Relaxed structures from a DFT study of an adlayer of MoCp on Mo(321)

They can include metastable forms and reference structures, such as a clean host or a free molecule. Learned potentials proposed many of the starting structures, and made any amorphous part.

A slab (C15H15Mo69), relaxed in rev-vdW-DF2 with the first 30 atoms held:
99
Lattice="9.9571 0 0 -1.9914 11.1768 0 0 0 27.5" pbc="T T F"
Mo 0 0 6
Mo 7.966 1.863 6
Mo 5.974 3.726 6
Mo 3.983 5.588 6
Mo 1.991 7.451 6
Mo 0 9.314 6
Mo 2.987 0.532 6.841
Mo 0.996 2.395 6.841
Mo 8.961 4.258 6.841
Mo 6.97 6.121 6.841
Mo 4.978 7.983 6.841
Mo 2.987 9.846 6.841
Mo 5.974 1.065 7.683
Mo 3.983 2.927 7.683
Mo 1.991 4.79 7.683
Mo 0 6.653 7.683
Mo 7.966 8.516 7.683
Mo 5.974 10.379 7.683
Mo 8.961 1.597 8.525
Mo 6.97 3.46 8.525
Mo 4.978 5.322 8.525
Mo 2.987 7.185 8.525
Mo 0.996 9.048 8.525
Mo -0.996 10.911 8.525
Mo 3.983 0.266 9.366
Mo 1.991 2.129 9.366
Mo 0 3.992 9.366
Mo 7.966 5.854 9.366
Mo 5.974 7.717 9.366
Mo 3.983 9.58 9.366
Mo 6.981 0.791 10.195
Mo 4.989 2.656 10.224
Mo 3.007 4.52 10.214
Mo 1.019 6.382 10.205
Mo -0.986 8.244 10.198
Mo 6.982 10.111 10.202
Mo 0.038 1.313 11.063
Mo 8.005 3.189 11.059
Mo 6.019 5.058 11.075
Mo 4.024 6.901 11.082
Mo 2.034 8.766 11.076
Mo 0.044 10.622 11.069
Mo 3.013 1.829 11.909
Mo 1.039 3.703 11.907
Mo -0.968 5.579 11.899
Mo 7.027 7.447 11.882
Mo 5.022 9.285 11.908
Mo 3 11.151 11.909
Mo 7.917 0.57 12.668
Mo 5.967 2.432 12.736
Mo 2.007 6.113 12.747
Mo 0.008 7.992 12.707
Mo 4.013 4.265 12.786
Mo 7.985 9.868 12.761
Mo 0.94 1.019 13.534
Mo 7.017 4.832 13.491
Mo 8.945 2.902 13.557
Mo 4.986 6.627 13.565
Mo 3.019 8.501 13.597
Mo 0.993 10.325 13.599
Mo 3.938 1.551 14.196
Mo 6.006 9.072 14.233
Mo 2.008 3.46 14.295
Mo 0.05 5.282 14.279
Mo 8.064 7.204 14.288
Mo 4.02 10.964 14.26
Mo 8.707 0.364 15.047
Mo 3.014 5.756 15.203
Mo 0.955 7.657 15.159
H -0.263 10.474 15.65
H 5.276 3.814 16.004
H 7.926 8.493 15.977
C -0.011 9.51 16.125
C -0.928 8.39 16.232
H 7.843 2.923 16.456
C 4.582 4.494 16.496
H 5.739 6.408 16.566
H 6.114 0.84 16.65
C 8.107 1.897 16.707
C 7.206 0.782 16.764
C 4.819 5.866 16.776
C 3.264 4.17 16.941
H 2.818 3.172 16.953
C 1.111 9.234 16.962
C 9.402 1.431 17.09
H 0.346 2.037 17.144
H 1.973 9.884 17.093
C -0.351 7.456 17.161
C 5.965 10.809 17.186
C 9.307 0.043 17.379
C 3.656 6.395 17.407
H 5.556 9.82 17.388
C 2.696 5.348 17.517
H -0.809 6.525 17.489
C 0.898 7.975 17.584
H 3.55 7.422 17.743
H -1.822 10.577 17.69
H 1.708 5.402 17.961
H 1.559 7.51 18.306

A slab (C20H20Mo70), relaxed in rev-vdW-DF2 with the first 30 atoms held:
110
Lattice="9.9571 0 0 -1.9914 11.1768 0 0 0 27.5" pbc="T T F"
Mo 0 0 6
Mo 7.966 1.863 6
Mo 5.974 3.726 6
Mo 3.983 5.588 6
Mo 1.991 7.451 6
Mo 0 9.314 6
Mo 2.987 0.532 6.841
Mo 0.996 2.395 6.841
Mo 8.961 4.258 6.841
Mo 6.97 6.121 6.841
Mo 4.978 7.983 6.841
Mo 2.987 9.846 6.841
Mo 5.974 1.065 7.683
Mo 3.983 2.927 7.683
Mo 1.991 4.79 7.683
Mo 0 6.653 7.683
Mo 7.966 8.516 7.683
Mo 5.974 10.379 7.683
Mo 8.961 1.597 8.525
Mo 6.97 3.46 8.525
Mo 4.978 5.322 8.525
Mo 2.987 7.185 8.525
Mo 0.996 9.048 8.525
Mo -0.996 10.911 8.525
Mo 3.983 0.266 9.366
Mo 1.991 2.129 9.366
Mo 0 3.992 9.366
Mo 7.966 5.854 9.366
Mo 5.974 7.717 9.366
Mo 3.983 9.58 9.366
Mo 6.98 0.805 10.182
Mo 4.975 2.669 10.202
Mo 2.99 4.534 10.217
Mo 0.998 6.397 10.189
Mo -0.986 8.248 10.22
Mo 6.982 10.116 10.209
Mo 0.024 1.321 11.051
Mo 8.001 3.183 11.061
Mo 6.024 5.055 11.083
Mo 4.009 6.895 11.067
Mo 2.028 8.766 11.073
Mo 0.045 10.637 11.077
Mo 2.998 1.869 11.886
Mo 1.017 3.728 11.883
Mo -0.962 5.583 11.9
Mo 6.99 7.465 11.903
Mo 5.003 9.299 11.874
Mo 3.02 11.17 11.88
Mo 7.958 0.505 12.701
Mo 5.952 2.414 12.691
Mo 3.983 4.244 12.769
Mo 1.981 6.113 12.754
Mo 0.002 8 12.767
Mo 7.972 9.855 12.751
Mo 0.965 1.035 13.524
Mo 9.024 2.953 13.55
Mo 4.932 6.62 13.539
Mo 6.976 4.814 13.582
Mo 3.039 8.55 13.56
Mo 1.023 10.391 13.562
Mo 4.017 1.525 14.258
Mo 7.976 7.165 14.252
Mo 4.01 10.951 14.293
Mo 2.066 3.456 14.376
Mo -0.035 5.289 14.389
Mo 6.024 9.105 14.389
Mo 8.89 0.38 15.14
Mo 6.987 2.11 15.085
Mo 2.932 5.865 15.071
Mo 1.089 7.711 15.222
C 8.573 3.919 15.841
H 6.65 5.17 15.927
H -1.087 9.787 15.992
H 4.251 2.041 16.123
C 7.132 4.195 16.119
C 3.231 2.63 16.168
H -0.641 4.768 16.206
C 7.17 8.348 16.164
H 4.397 4.542 16.317
H 7.776 7.393 16.294
C 7.837 9.641 16.294
C 8.766 2.601 16.522
H -0.186 2.181 16.644
C 3.444 4.039 16.569
H 3.268 9.418 16.568
C 2.402 8.819 16.837
C 5.907 8.508 16.863
H 0.764 10.323 16.936
H 5.171 7.721 16.989
C 1.08 9.29 17.049
H 1.875 1.104 17.093
C 2.258 2.123 17.108
C 6.627 3.263 17.1
C 2.409 7.411 17.107
H 3.321 6.803 17.195
C 7.073 10.497 17.161
C 7.634 2.313 17.364
C 5.851 9.785 17.435
C 1.09 7.031 17.529
C 0.279 8.189 17.473
H 5.659 3.31 17.592
H -0.768 8.235 17.749
H 9.475 0.11 17.797
C 2.719 4.253 17.779
H 0.775 6.042 17.844
H 5.019 10.169 18.026
H 7.562 1.495 18.076
C 1.963 3.105 18.063
H 2.74 5.15 18.391
H 1.257 3.001 18.887

A slab (C20H20Mo70), relaxed in rev-vdW-DF2 with the first 30 atoms held:
110
Lattice="9.9571 0 0 -1.9914 11.1768 0 0 0 27.5" pbc="T T F"
Mo 0 0 6
Mo 7.966 1.863 6
Mo 5.974 3.726 6
Mo 3.983 5.588 6
Mo 1.991 7.451 6
Mo 0 9.314 6
Mo 2.987 0.532 6.841
Mo 0.996 2.395 6.841
Mo 8.961 4.258 6.841
Mo 6.97 6.121 6.841
Mo 4.978 7.983 6.841
Mo 2.987 9.846 6.841
Mo 5.974 1.065 7.683
Mo 3.983 2.927 7.683
Mo 1.991 4.79 7.683
Mo 0 6.653 7.683
Mo 7.966 8.516 7.683
Mo 5.974 10.379 7.683
Mo 8.961 1.597 8.525
Mo 6.97 3.46 8.525
Mo 4.978 5.322 8.525
Mo 2.987 7.185 8.525
Mo 0.996 9.048 8.525
Mo -0.996 10.911 8.525
Mo 3.983 0.266 9.366
Mo 1.991 2.129 9.366
Mo 0 3.992 9.366
Mo 7.966 5.854 9.366
Mo 5.974 7.717 9.366
Mo 3.983 9.58 9.366
Mo 6.976 0.795 10.206
Mo 4.992 2.665 10.194
Mo 2.995 4.522 10.234
Mo 1.015 6.393 10.207
Mo -0.977 8.257 10.209
Mo 6.973 10.108 10.196
Mo 0.027 1.312 11.034
Mo 7.99 3.162 11.069
Mo 6.009 5.058 11.055
Mo 4.024 6.911 11.081
Mo 2.038 8.768 11.09
Mo 0.047 10.633 11.058
Mo 3.009 1.838 11.901
Mo 1.008 3.724 11.889
Mo -0.969 5.564 11.883
Mo 6.977 7.468 11.904
Mo 5.038 9.33 11.895
Mo 3.029 11.174 11.917
Mo 5.939 2.424 12.671
Mo 3.958 4.257 12.741
Mo 0.001 7.959 12.733
Mo 8.005 9.875 12.731
Mo 7.993 0.511 12.804
Mo 2.002 6.128 12.814
Mo 0.998 1.088 13.534
Mo 8.926 2.89 13.534
Mo 6.948 4.775 13.534
Mo 4.977 6.669 13.457
Mo 2.966 8.497 13.55
Mo 1.043 10.356 13.622
Mo 1.905 3.378 14.238
Mo 7.97 7.141 14.233
Mo 0.027 5.294 14.293
Mo 4.023 10.935 14.279
Mo 4.048 1.593 14.361
Mo 5.982 9.01 14.52
Mo 6.813 2.274 15.036
Mo -0.962 9.679 15.062
Mo 0.798 7.669 15.236
Mo 2.055 0.831 15.862
H 5.791 4.992 15.94
H 4.12 2.916 16.331
H 4.359 7.101 16.252
C 5.06 7.928 16.299
C 6.081 4.026 16.363
C 6.482 7.809 16.427
C 4.73 9.334 16.424
C 5.201 2.902 16.527
H 2.874 5.795 16.494
H 7.014 6.855 16.524
H 3.719 9.755 16.49
H 0.339 4.883 16.571
C 7.034 9.127 16.648
C 5.943 10.05 16.655
H 6.015 11.128 16.75
H -0.221 2.622 16.759
C 0.655 5.928 16.756
C 2.015 6.378 16.82
C 7.338 3.685 16.948
H 8.205 4.335 17.009
H 8.026 9.329 17.092
C 5.932 1.875 17.22
C 0.608 2.114 17.24
H 2.244 3.659 17.223
C -0.171 6.966 17.3
C 2.012 7.696 17.345
C 1.921 2.64 17.431
H 5.537 0.911 17.528
C 7.24 2.364 17.461
H 8.722 6.892 17.498
C 0.666 8.059 17.632
H 2.88 8.301 17.57
C 0.588 0.794 17.776
H 9.676 0.153 17.861
H 8.032 1.831 17.98
C 2.707 1.639 18.067
H 0.349 8.998 18.068
C 1.884 0.503 18.283
H 3.736 1.749 18.39
H 0.19 10.783 18.817

A slab (C20H20Mo70), relaxed in rev-vdW-DF2 with the first 30 atoms held:
110
Lattice="9.9571 0 0 -1.9914 11.1768 0 0 0 27.5" pbc="T T F"
Mo 0 0 6
Mo 7.966 1.863 6
Mo 5.974 3.726 6
Mo 3.983 5.588 6
Mo 1.991 7.451 6
Mo 0 9.314 6
Mo 2.987 0.532 6.841
Mo 0.996 2.395 6.841
Mo 8.961 4.258 6.841
Mo 6.97 6.121 6.841
Mo 4.978 7.983 6.841
Mo 2.987 9.846 6.841
Mo 5.974 1.065 7.683
Mo 3.983 2.927 7.683
Mo 1.991 4.79 7.683
Mo 0 6.653 7.683
Mo 7.966 8.516 7.683
Mo 5.974 10.379 7.683
Mo 8.961 1.597 8.525
Mo 6.97 3.46 8.525
Mo 4.978 5.322 8.525
Mo 2.987 7.185 8.525
Mo 0.996 9.048 8.525
Mo -0.996 10.911 8.525
Mo 3.983 0.266 9.366
Mo 1.991 2.129 9.366
Mo 0 3.992 9.366
Mo 7.966 5.854 9.366
Mo 5.974 7.717 9.366
Mo 3.983 9.58 9.366
Mo 6.985 0.811 10.194
Mo 4.976 2.663 10.199
Mo 2.988 4.527 10.225
Mo 1.007 6.389 10.205
Mo -0.982 8.249 10.209
Mo 6.985 10.119 10.204
Mo 0.034 1.325 11.073
Mo 7.988 3.202 11.072
Mo 6.008 5.042 11.064
Mo 4.016 6.888 11.066
Mo 2.033 8.764 11.061
Mo 0.043 10.641 11.078
Mo 2.996 1.872 11.901
Mo 1.012 3.724 11.905
Mo -0.963 5.579 11.918
Mo 7.01 7.435 11.876
Mo 5.024 9.28 11.862
Mo 3.013 11.166 11.868
Mo 7.947 0.515 12.702
Mo 5.973 2.428 12.726
Mo 3.999 4.252 12.767
Mo 1.992 6.094 12.754
Mo 0.021 8.004 12.751
Mo 7.98 9.868 12.772
Mo 3.04 8.514 13.542
Mo 1.009 10.393 13.542
Mo 0.943 1.014 13.571
Mo 8.988 2.878 13.589
Mo 7.007 4.788 13.644
Mo 4.954 6.606 13.558
Mo 3.95 1.493 14.24
Mo 7.988 7.248 14.209
Mo 5.992 9.05 14.25
Mo 3.995 10.96 14.241
Mo 2.002 3.476 14.392
Mo -0.012 5.298 14.377
Mo 7.036 2.241 15.069
Mo 2.958 5.868 15.145
Mo 8.739 0.226 15.249
Mo 1.187 7.788 15.198
C 7.949 5.594 15.816
H 4.863 3.721 15.876
C 6.829 4.609 15.973
H 5.856 5.077 16.136
H 7.614 6.634 16.147
H 3.522 1.505 16.244
C 3.032 2.532 16.163
C 3.849 3.725 16.247
H 2.962 10.117 16.306
H -1.613 9.11 16.365
H 5.676 8.735 16.507
C -0.875 5.027 16.564
C 2.296 9.318 16.637
H 0.324 10.354 16.573
C 6.213 9.682 16.72
C 0.894 9.467 16.833
C 7.637 9.827 16.77
C 7.31 3.558 16.886
H -0.008 5.606 16.876
C 1.856 2.822 16.956
H 1 2.167 17.052
H 3.703 7.646 17.126
C 2.678 8.018 17.081
C 8.665 3.843 17.183
C 3.259 4.661 17.163
C 5.639 10.863 17.307
C 7.937 11.091 17.336
C 0.407 8.256 17.419
H 4.584 11.035 17.505
H 0.962 0.294 17.557
H 6.653 2.983 17.553
C 2.021 4.057 17.577
C 1.51 7.381 17.592
C 8.695 0.545 17.674
H 3.818 5.406 17.736
H -0.605 8.048 17.751
H 9.289 3.268 17.861
H 1.48 6.424 18.094
H 8.582 1.485 18.2
H 1.304 4.489 18.272

A slab (C20H20Mo70), relaxed in rev-vdW-DF2 with the first 30 atoms held:
110
Lattice="9.9571 0 0 -1.9914 11.1768 0 0 0 27.5" pbc="T T F"
Mo 0 0 6
Mo 7.966 1.863 6
Mo 5.974 3.726 6
Mo 3.983 5.588 6
Mo 1.991 7.451 6
Mo 0 9.314 6
Mo 2.987 0.532 6.841
Mo 0.996 2.395 6.841
Mo 8.961 4.258 6.841
Mo 6.97 6.121 6.841
Mo 4.978 7.983 6.841
Mo 2.987 9.846 6.841
Mo 5.974 1.065 7.683
Mo 3.983 2.927 7.683
Mo 1.991 4.79 7.683
Mo 0 6.653 7.683
Mo 7.966 8.516 7.683
Mo 5.974 10.379 7.683
Mo 8.961 1.597 8.525
Mo 6.97 3.46 8.525
Mo 4.978 5.322 8.525
Mo 2.987 7.185 8.525
Mo 0.996 9.048 8.525
Mo -0.996 10.911 8.525
Mo 3.983 0.266 9.366
Mo 1.991 2.129 9.366
Mo 0 3.992 9.366
Mo 7.966 5.854 9.366
Mo 5.974 7.717 9.366
Mo 3.983 9.58 9.366
Mo 6.987 0.811 10.193
Mo 4.978 2.66 10.193
Mo 2.985 4.527 10.222
Mo 1.005 6.391 10.207
Mo -0.976 8.248 10.215
Mo 6.988 10.116 10.205
Mo 0.039 1.32 11.069
Mo 7.989 3.201 11.062
Mo 6.01 5.039 11.058
Mo 4.013 6.891 11.061
Mo 2.033 8.763 11.068
Mo 0.046 10.639 11.082
Mo 3.014 1.874 11.912
Mo 1.022 3.721 11.896
Mo -0.968 5.576 11.921
Mo 7.009 7.436 11.88
Mo 5.023 9.283 11.861
Mo 3.006 11.174 11.878
Mo 7.952 0.511 12.697
Mo 5.98 2.429 12.715
Mo 4.011 4.253 12.749
Mo 1.99 6.092 12.758
Mo 0.023 8.004 12.773
Mo 7.989 9.865 12.775
Mo 4.952 6.603 13.538
Mo 1.013 10.4 13.534
Mo 0.961 1.01 13.559
Mo 8.977 2.874 13.572
Mo 7 4.779 13.643
Mo 3.039 8.515 13.55
Mo 7.944 7.235 14.209
Mo 3.995 10.982 14.236
Mo 4.009 1.585 14.291
Mo 5.985 9.045 14.251
Mo 1.958 3.463 14.359
Mo -0.025 5.295 14.382
Mo 7.048 2.232 15.051
Mo 2.974 5.822 15.107
Mo 8.764 0.21 15.229
Mo 1.231 7.75 15.22
C 7.778 5.572 15.806
C 6.764 4.474 15.98
H 5.716 4.763 16.076
H 7.36 6.59 16.105
H -1.551 9.12 16.348
H 3.056 10.014 16.336
H 3.192 0.993 16.465
C 3.056 2.084 16.482
H 0.804 2.299 16.538
C 1.786 2.763 16.55
C 8.973 5.14 16.547
H 5.736 8.757 16.561
H 0.398 10.291 16.629
C 2.37 9.236 16.673
C 6.283 9.702 16.747
C 4.072 3.007 16.798
C 7.709 9.847 16.752
C 7.381 3.495 16.895
C 2.065 4.122 16.865
H -0.246 5.857 16.9
C 0.971 9.405 16.882
H 5.099 2.73 16.986
C 3.488 4.302 17.012
H 3.747 7.532 17.15
C 2.729 7.927 17.114
C 8.701 3.92 17.175
H 1.304 4.807 17.205
C 5.725 10.897 17.321
C -1.933 11.127 17.278
H 1.048 0.358 17.452
C 0.467 8.208 17.473
H 4.675 11.072 17.541
C 8.792 0.587 17.637
H 6.836 2.863 17.606
H 3.969 5.077 17.615
C 1.555 7.312 17.639
H -0.55 8.027 17.808
H -0.572 3.423 17.861
H 8.702 1.544 18.135
H 1.52 6.365 18.167

A slab (C25H25Mo71), relaxed in rev-vdW-DF2 with the first 30 atoms held:
121
Lattice="9.9571 0 0 -1.9914 11.1768 0 0 0 27.5" pbc="T T F"
Mo 0 0 6
Mo 7.966 1.863 6
Mo 5.974 3.726 6
Mo 3.983 5.588 6
Mo 1.991 7.451 6
Mo 0 9.314 6
Mo 2.987 0.532 6.841
Mo 0.996 2.395 6.841
Mo 8.961 4.258 6.841
Mo 6.97 6.121 6.841
Mo 4.978 7.983 6.841
Mo 2.987 9.846 6.841
Mo 5.974 1.065 7.683
Mo 3.983 2.927 7.683
Mo 1.991 4.79 7.683
Mo 0 6.653 7.683
Mo 7.966 8.516 7.683
Mo 5.974 10.379 7.683
Mo 8.961 1.597 8.525
Mo 6.97 3.46 8.525
Mo 4.978 5.322 8.525
Mo 2.987 7.185 8.525
Mo 0.996 9.048 8.525
Mo -0.996 10.911 8.525
Mo 3.983 0.266 9.366
Mo 1.991 2.129 9.366
Mo 0 3.992 9.366
Mo 7.966 5.854 9.366
Mo 5.974 7.717 9.366
Mo 3.983 9.58 9.366
Mo 6.991 0.813 10.192
Mo 4.981 2.668 10.206
Mo 2.985 4.533 10.218
Mo 0.997 6.399 10.201
Mo -0.996 8.251 10.201
Mo 6.996 10.121 10.2
Mo 0.037 1.315 11.073
Mo 8.005 3.185 11.077
Mo 6.011 5.044 11.069
Mo 4 6.897 11.057
Mo 2.03 8.774 11.057
Mo 0.052 10.64 11.082
Mo 7.001 7.441 11.845
Mo 5.006 0.002 11.87
Mo 3.001 1.883 11.89
Mo 1.008 3.731 11.901
Mo -0.986 5.582 11.923
Mo 5.011 9.309 11.857
Mo 7.992 0.514 12.705
Mo 5.96 2.404 12.706
Mo 3.97 4.273 12.749
Mo 0.005 8.003 12.734
Mo 1.96 6.131 12.751
Mo 7.994 9.834 12.76
Mo 4.948 6.626 13.518
Mo 3.076 8.566 13.53
Mo 0.989 1.034 13.553
Mo 9.051 2.904 13.582
Mo 6.956 4.777 13.579
Mo 1.03 10.409 13.586
Mo 6.041 9.041 14.231
Mo 4.016 1.587 14.255
Mo 4.019 10.969 14.313
Mo 2.053 3.495 14.375
Mo -0.068 5.363 14.417
Mo 7.959 7.194 14.353
Mo 7.027 2.066 15.131
Mo 2.85 5.986 15.134
Mo 8.898 0.157 15.232
Mo 0.961 7.789 15.258
H -1.392 9.145 15.556
C 8.5 3.976 15.722
H 6.599 5.251 15.655
C 2.861 9.573 15.718
H 4.724 4.448 15.803
C 7.036 4.238 15.894
H 0.98 10.853 15.893
C 3.259 2.801 16.144
H -0.783 4.931 16.106
C 1.422 9.85 16.058
H 3.57 10.423 16.141
H 4.062 1.976 16.233
C 3.758 4.173 16.216
C 3.082 8.274 16.427
H 5.953 8.587 16.374
H 4.06 7.778 16.452
C 6.53 9.529 16.541
C 7.995 9.555 16.487
C 8.719 2.811 16.588
H -0.245 2.412 16.74
Mo -1.124 7.465 16.743
C 6.519 3.412 16.959
C 2.134 2.787 17.067
C -1.551 10.76 17.142
C 3.036 4.908 17.22
C 1.008 9.012 17.185
H -0.531 11.112 17.244
H 1.536 1.908 17.277
C 7.553 2.555 17.375
H 5.549 3.482 17.438
C 2.058 8.062 17.384
C 6.12 10.604 17.403
C 2.003 4.025 17.686
H 5.105 10.783 17.749
C 9.271 0.149 17.77
H 3.447 5.733 17.806
H 6.227 5.996 17.838
H 8.592 4.68 18.042
H 0.295 9.295 17.953
H 7.447 1.835 18.179
C 7.163 6.406 18.206
H 2.065 7.295 18.151
C 8.419 5.724 18.272
H 9.306 1.017 18.422
H 1.235 4.277 18.418
C 7.348 7.686 18.779
C -0.589 6.596 18.878
H 6.595 8.463 18.866
H 0.438 6.342 19.127
C -1.259 7.815 19.187
H -0.825 8.691 19.664

A slab (C25H25Mo71), relaxed in rev-vdW-DF2 with the first 30 atoms held:
121
Lattice="9.9571 0 0 -1.9914 11.1768 0 0 0 27.5" pbc="T T F"
Mo 0 0 6
Mo 7.966 1.863 6
Mo 5.974 3.726 6
Mo 3.983 5.588 6
Mo 1.991 7.451 6
Mo 0 9.314 6
Mo 2.987 0.532 6.841
Mo 0.996 2.395 6.841
Mo 8.961 4.258 6.841
Mo 6.97 6.121 6.841
Mo 4.978 7.983 6.841
Mo 2.987 9.846 6.841
Mo 5.974 1.065 7.683
Mo 3.983 2.927 7.683
Mo 1.991 4.79 7.683
Mo 0 6.653 7.683
Mo 7.966 8.516 7.683
Mo 5.974 10.379 7.683
Mo 8.961 1.597 8.525
Mo 6.97 3.46 8.525
Mo 4.978 5.322 8.525
Mo 2.987 7.185 8.525
Mo 0.996 9.048 8.525
Mo -0.996 10.911 8.525
Mo 3.983 0.266 9.366
Mo 1.991 2.129 9.366
Mo 0 3.992 9.366
Mo 7.966 5.854 9.366
Mo 5.974 7.717 9.366
Mo 3.983 9.58 9.366
Mo 6.979 0.801 10.2
Mo 4.996 2.672 10.203
Mo 2.994 4.53 10.192
Mo 1.007 6.401 10.206
Mo -0.991 8.253 10.2
Mo 6.973 10.109 10.209
Mo 0.028 1.336 11.088
Mo 8.014 3.182 11.091
Mo 6.017 5.039 11.05
Mo 4.027 6.901 11.076
Mo 2.022 8.775 11.087
Mo 0.025 10.638 11.057
Mo 3.028 1.839 11.88
Mo 1.043 3.745 11.89
Mo -0.969 5.58 11.874
Mo 6.966 7.435 11.928
Mo 4.999 9.306 11.914
Mo 3.018 11.156 11.867
Mo 7.978 0.525 12.724
Mo 5.989 2.359 12.733
Mo 4.003 4.268 12.698
Mo 2.032 6.165 12.716
Mo -0.027 7.995 12.74
Mo 7.97 9.839 12.74
Mo 1.022 1.117 13.531
Mo 7.012 4.734 13.623
Mo 4.939 6.57 13.624
Mo 2.926 8.479 13.551
Mo 0.946 10.352 13.579
Mo 9.007 2.905 13.654
Mo 3.99 1.591 14.249
Mo 0.023 5.385 14.207
Mo 2.139 3.52 14.304
Mo 7.917 7.271 14.287
Mo 3.923 10.912 14.327
Mo 5.995 9.055 14.407
Mo 4.938 3.971 15.101
Mo 8.894 0.157 15.15
Mo -0.981 9.756 15.208
Mo 6.958 2.004 15.309
H 3.6 6.704 15.295
Mo 0.632 7.711 15.328
C 8.534 4.402 15.601
H 2.004 4.891 15.704
C 7.134 4.928 15.892
H -0.655 5.192 15.968
C 3.99 5.888 15.993
C 3.101 4.714 16.138
H 7.067 5.983 16.25
C 4.359 9.391 16.189
H 2.433 1.575 16.278
H 4.09 8.341 16.267
C 8.722 3.182 16.411
H 2.304 10.238 16.508
C 3.37 10.407 16.451
H -0.077 1.041 16.643
C 5.695 9.904 16.596
H -0.229 2.843 16.653
C 6.552 3.902 16.826
C 6.019 0.429 16.851
C 7.459 0.172 16.975
C 0.693 0.275 16.958
C 1.982 0.993 17.092
C 7.587 3.012 17.244
C 4.497 6.193 17.314
C -0.63 8.22 17.311
H 6.292 9.3 17.291
H 5.48 1.208 17.396
C -0.363 6.827 17.424
H 8.332 8.665 17.368
C 0.617 8.912 17.378
H 5.739 4.117 17.518
C 3.221 4.298 17.511
H 8.835 6.06 17.547
C 1.032 6.654 17.545
C 1.649 7.932 17.487
H 0.743 9.984 17.48
H 5.189 6.999 17.559
H 2.701 8.13 17.649
H 1.544 5.714 17.716
H 8.002 0.553 17.841
H 2.701 3.448 17.95
H 7.536 2.408 18.148
C 4.03 5.226 18.206
C -1.57 10.99 18.336
C 2.442 0.883 18.382
H 7.503 10.441 18.656
H 3.382 1.279 18.768
C 1.472 0.146 19.151
H 4.291 5.165 19.263
H -0.42 11.06 20.204

A slab (C25H25Mo71), relaxed in rev-vdW-DF2 with the first 30 atoms held:
121
Lattice="9.9571 0 0 -1.9914 11.1768 0 0 0 27.5" pbc="T T F"
Mo 0 0 6
Mo 7.966 1.863 6
Mo 5.974 3.726 6
Mo 3.983 5.588 6
Mo 1.991 7.451 6
Mo 0 9.314 6
Mo 2.987 0.532 6.841
Mo 0.996 2.395 6.841
Mo 8.961 4.258 6.841
Mo 6.97 6.121 6.841
Mo 4.978 7.983 6.841
Mo 2.987 9.846 6.841
Mo 5.974 1.065 7.683
Mo 3.983 2.927 7.683
Mo 1.991 4.79 7.683
Mo 0 6.653 7.683
Mo 7.966 8.516 7.683
Mo 5.974 10.379 7.683
Mo 8.961 1.597 8.525
Mo 6.97 3.46 8.525
Mo 4.978 5.322 8.525
Mo 2.987 7.185 8.525
Mo 0.996 9.048 8.525
Mo -0.996 10.911 8.525
Mo 3.983 0.266 9.366
Mo 1.991 2.129 9.366
Mo 0 3.992 9.366
Mo 7.966 5.854 9.366
Mo 5.974 7.717 9.366
Mo 3.983 9.58 9.366
Mo 6.982 0.801 10.2
Mo 4.991 2.671 10.213
Mo 2.986 4.52 10.204
Mo 1.006 6.389 10.199
Mo -0.986 8.254 10.19
Mo 6.973 10.116 10.211
Mo 2.043 8.771 11.05
Mo 0.01 10.661 11.041
Mo 0.02 1.345 11.075
Mo 8.005 3.188 11.104
Mo 6.014 5.036 11.056
Mo 4.021 6.879 11.069
Mo 5.022 0.018 11.877
Mo 3.022 1.837 11.898
Mo 1.036 3.721 11.92
Mo -0.968 5.574 11.894
Mo 6.973 7.424 11.902
Mo 4.997 9.293 11.854
Mo 7.986 0.517 12.734
Mo 5.988 2.359 12.725
Mo 3.993 4.232 12.725
Mo 2.006 6.178 12.727
Mo -0.01 8.009 12.67
Mo 8.008 9.833 12.776
Mo 2.963 8.472 13.533
Mo 1.097 10.327 13.498
Mo 0.968 1.069 13.588
Mo 7.012 4.778 13.649
Mo 4.924 6.575 13.618
Mo 8.952 2.893 13.711
Mo 0.001 5.446 14.229
Mo 2.08 3.566 14.309
Mo 7.987 7.314 14.267
Mo 5.956 9.018 14.261
Mo 4.029 10.886 14.337
Mo 3.956 1.476 14.428
Mo 4.929 4.013 15.069
Mo 6.911 2.028 15.2
Mo 9.037 0.028 15.306
H 3.775 6.824 15.333
Mo 0.57 8.07 15.255
H 2.05 5.069 15.644
Mo -0.197 10.923 15.563
C 8.48 4.434 15.661
C 7.065 4.92 15.931
H -0.753 5.248 16.025
C 4.105 5.928 15.982
C 3.088 4.857 16.158
H 3.775 2.099 16.316
H 6.987 5.947 16.336
C 4.893 9.79 16.271
C 8.653 3.174 16.414
H 6.447 8.142 16.514
C 6.264 9.225 16.502
H 1.186 2.201 16.561
C 7.089 0.051 16.729
H -0.33 2.782 16.674
H 4.044 9.214 16.664
C 3.178 1.236 16.807
C 6.462 3.838 16.784
H 6.217 0.64 17.043
C 1.805 1.553 17.176
C 7.486 2.937 17.188
C 4.625 6.207 17.306
C 0.497 6.819 17.312
H 2.721 7.013 17.332
C 1.753 7.48 17.273
C -0.527 7.81 17.302
C 1.533 8.868 17.289
C 0.124 9.097 17.282
H 2.284 9.645 17.319
H 8.366 7.631 17.431
C 7.031 10.095 17.361
C 8.323 0.12 17.507
H 5.624 4.007 17.465
H 0.375 5.748 17.453
C 3.109 4.51 17.552
H 5.343 6.981 17.564
H -0.325 10.052 17.595
C 3.78 0.74 18.031
H 2.505 3.733 18.019
H 7.877 9.789 17.961
H 7.39 2.3 18.062
H 4.805 0.4 18.155
H 8.64 0.929 18.154
C 4.034 5.332 18.222
C 1.607 1.234 18.534
C 2.828 0.732 19.046
H 0.683 1.357 19.098
H 4.263 5.283 19.287
H 2.985 0.356 20.057
